Relaxed structures from a DFT study of Al on W's site in a stack of amorphous HfO2 between W(110) electrodes with 6.2 more O per nm²

They can include metastable forms and reference structures, such as a clean host or a free molecule. Learned potentials proposed many of the starting structures, and made any amorphous part.

A periodic cell (AlHf52O118W79), relaxed in r2SCAN:
250
Lattice="10.3903 0 0 -0.9665 10.9352 0 -1.0394 0.0606 28.8357" pbc="T T T"
W 0.185 2.018 0.041
W 7.957 2.556 0.032
W 5.239 3.36 0.008
W 7.76 5.357 0.008
W 7.203 10.803 0.026
W 2.599 4.048 0.054
W -0.035 4.795 0.342
W 0.933 8.512 2.147
W 3.336 10.563 2.133
W 1.643 0.301 2.181
W 9.393 0.976 2.236
W 6.72 1.657 2.229
W 4.072 2.348 2.158
W 6.516 4.382 2.227
W 3.843 5.078 2.224
W 8.89 6.494 2.241
W 6.26 7.126 2.178
W 3.608 7.835 2.171
W 8.662 9.178 2.179
W 6.017 9.855 2.155
W 1.428 3.001 2.253
W 9.141 3.695 2.293
W 1.196 5.802 2.276
W 5.511 0.652 4.41
W 2.855 1.325 4.445
W 5.273 3.389 4.449
W 5.052 6.128 4.438
W 4.789 8.862 4.41
W 2.131 9.534 4.426
W -0.526 10.223 4.447
W 0.192 2.015 4.495
W 7.947 2.69 4.495
W 2.627 4.067 4.454
W -0.051 4.75 4.486
W 7.692 5.432 4.482
W 2.384 6.817 4.462
W -0.287 7.491 4.46
W 7.47 8.171 4.455
W 7.211 10.9 4.464
W 6.73 1.671 6.644
W 3.619 7.816 6.64
W 1.682 0.329 6.68
W 4.064 2.359 6.653
W 1.398 3.055 6.72
W 6.494 4.383 6.708
W 3.857 5.069 6.697
W 1.149 5.775 6.666
W 6.248 7.12 6.692
W 0.911 8.568 6.675
W 8.641 9.161 6.734
W 6.01 9.839 6.651
W 3.345 10.544 6.663
W 9.419 0.955 6.803
W 9.152 3.724 6.793
W 8.911 6.439 6.789
W 2.339 6.836 8.644
W 5.558 0.64 8.701
Al -0.423 10.16 8.801
W 7.908 2.661 8.941
W 5.331 3.245 8.915
W 2.595 4.13 8.867
W 5.073 6.05 8.909
W -0.168 7.378 8.918
W 4.818 8.71 8.916
W 2.221 9.613 8.885
W 7.122 10.856 8.881
W 3.001 1.38 8.96
W 0.383 2.065 8.967
W 7.678 5.418 8.998
W 7.399 8.104 8.993
W 0.118 4.69 9.231
O 3.334 5.779 10.145
O 0.475 0.357 10.225
O 5.284 10.323 10.223
O 3.55 3.031 10.279
O 7.702 9.54 10.382
O 8.202 1.3 10.526
O 8.123 3.996 10.454
O 3.333 8.626 10.509
O 5.596 4.582 10.593
O 7.849 6.795 10.565
O 3.003 0.093 10.755
O 0.24 3.186 10.764
O 0.071 6.282 10.798
Hf 1.684 7.605 11.417
Hf 6.643 2.865 11.599
O -0.083 8.672 11.651
Hf 3.765 10.395 11.799
Hf 3.991 4.881 11.928
Hf 6.864 10.608 11.923
Hf 0.362 10.632 11.964
O 6.096 0.981 12.092
Hf 8.982 7.233 12.181
O 9.753 0.248 12.539
O 5.328 9.227 12.547
Hf -0.185 2.453 12.569
O 2.522 6.254 12.624
O 2.242 9.192 12.74
O 1.649 1.528 12.888
O 8.162 2.577 12.912
O 7.832 8.855 12.943
O 5.262 3.516 13.026
O 2.75 3.848 13.167
O 5.088 6.077 13.235
O -0.012 6.555 13.532
O 4.093 0.376 13.696
O 7.739 6.437 13.676
O -0.154 4.077 13.781
Hf 6.087 7.832 13.79
O 0.183 9.894 14.1
Hf 3.154 2.122 14.219
Hf 1.566 5.243 14.168
O 7.65 0.149 14.261
O -0.462 1.478 14.596
Hf 8.637 10.211 14.551
Hf 2.112 9.786 14.72
Hf 5.371 4.744 14.812
Hf 7.994 2.19 14.93
O 7.262 4.101 14.951
Hf 9.052 5.551 14.957
O 4.477 8.679 15.003
O 7.085 8.851 15.322
O 1.858 3.245 15.5
O 3.397 5.49 15.478
O 4.524 2.991 15.61
O 2.272 0.752 15.653
O 2.094 7.996 15.8
O 0.55 5.604 15.912
O 5.763 6.607 15.856
Hf 5.506 10.258 15.887
O -1.145 7.577 15.965
O 6.628 1.376 16.207
Hf 0.522 1.861 16.368
O 9.18 2.99 16.409
O 3.449 10.469 16.396
O 8.779 10.873 16.499
Hf 3.843 7.325 16.614
O 8.181 5.543 16.875
Hf 7.404 7.495 16.957
Hf 2.772 4.241 17.198
Hf 0.572 7.375 17.16
O 0.597 9.515 17.348
Hf 5.415 2.404 17.497
O 6.195 9.275 17.5
Hf 2.922 0.071 17.631
O 4.854 4.446 17.699
O 2.486 6.227 17.709
O 0.821 3.4 17.802
O 3.413 2.099 17.971
Hf 9.195 4.222 18.076
O 7.267 3.25 18.198
O 1.034 0.965 18.299
O -0.084 5.836 18.472
O 8.679 8.201 18.503
O 4.033 8.394 18.512
Hf -1.148 10.197 18.45
O 5.779 0.605 18.626
O 6.506 6.779 18.755
O 8.431 0.095 19.068
O 1.213 7.823 19.142
O 2.502 4.281 19.29
Hf 6.109 4.842 19.356
Hf 5.76 9.78 19.451
O 2.282 10.667 19.546
Hf 7.696 1.915 19.746
Hf 1.428 2.583 19.723
O -0.812 2.685 19.72
O 5.581 2.787 19.796
O 8.109 5.121 19.782
Hf 1.307 5.814 19.942
Hf 2.729 8.564 20.082
Hf 8.131 7.135 20.193
Hf 4.651 1.087 20.41
O -0.646 9.882 20.356
O 6.69 8.574 20.839
O 3.067 2.223 20.943
O 4.191 9.865 20.856
O 6.838 0.61 20.982
O 2.836 6.653 21.006
O -0.366 6.779 21.01
O 0.809 4.109 21.132
O 5.78 5.218 21.24
O 0.818 1.435 21.573
O 7.735 2.935 21.629
O 1.788 9.19 21.838
Hf 0.094 10.249 22.076
Hf -0.624 2.999 22.16
O 7.745 6.875 22.401
O 4.839 1.106 22.479
O 4.125 8.089 22.81
Hf 2.429 2.277 22.936
Hf 6.968 4.873 22.861
Hf 6.124 8.136 22.913
Hf 3.465 10.028 22.887
Hf 6.887 1.35 22.951
O 9.12 4.776 23.02
Hf 3.331 6.162 22.991
Hf -0.552 6.724 23.004
O 2.637 0.222 23.238
O 8.919 1.297 23.192
O -0.905 8.878 23.185
O 5.71 10.138 23.333
O 3.033 4.19 23.432
O 1.422 6.704 23.487
O 5.423 6.14 23.584
O 6.281 3.188 23.702
O 0.602 2.632 23.823
O 3.645 10.159 24.912
O 0.806 0.106 24.973
O 3.015 2.064 24.975
O 6.24 8.174 24.988
O 6.799 1.166 25.114
Hf -0.743 1.407 25.097
O 7.263 5.283 25.137
O -0.834 7.002 25.067
O 3.36 6.349 25.191
O 1.106 8.96 25.175
O 7.843 10.438 25.229
Hf -0.967 9.143 25.299
Hf 1.838 10.962 25.387
O 8.722 3.148 25.474
Hf 2.829 4.025 25.62
O 0.973 4.946 25.553
Hf 5.804 10.127 25.642
O 4.841 4.323 25.746
Hf 1.453 7.004 25.707
Hf 6.541 3.139 25.762
Hf 5.494 6.321 25.802
Hf -1.171 5.068 26.198
O 0.003 1.02 27.349
O 0.111 6.632 27.287
O 2.883 0.176 27.386
O 2.534 2.997 27.447
O 7.339 4.106 27.381
O 4.824 7.629 27.354
O 2.182 8.241 27.441
O -0.581 9.12 27.374
O 4.648 10.409 27.419
O 5.322 2.301 27.464
O 7.066 9.65 27.463
O -0.231 3.789 27.647
W 1.788 1.322 28.733
W 6.549 8.01 28.726
W 3.802 8.808 28.715
W 1.155 9.52 28.736
W -1.577 10.334 28.726
W 4.524 0.631 28.756
W 4.195 6.066 28.827
W 1.529 6.736 28.819
W -1.184 7.497 28.752
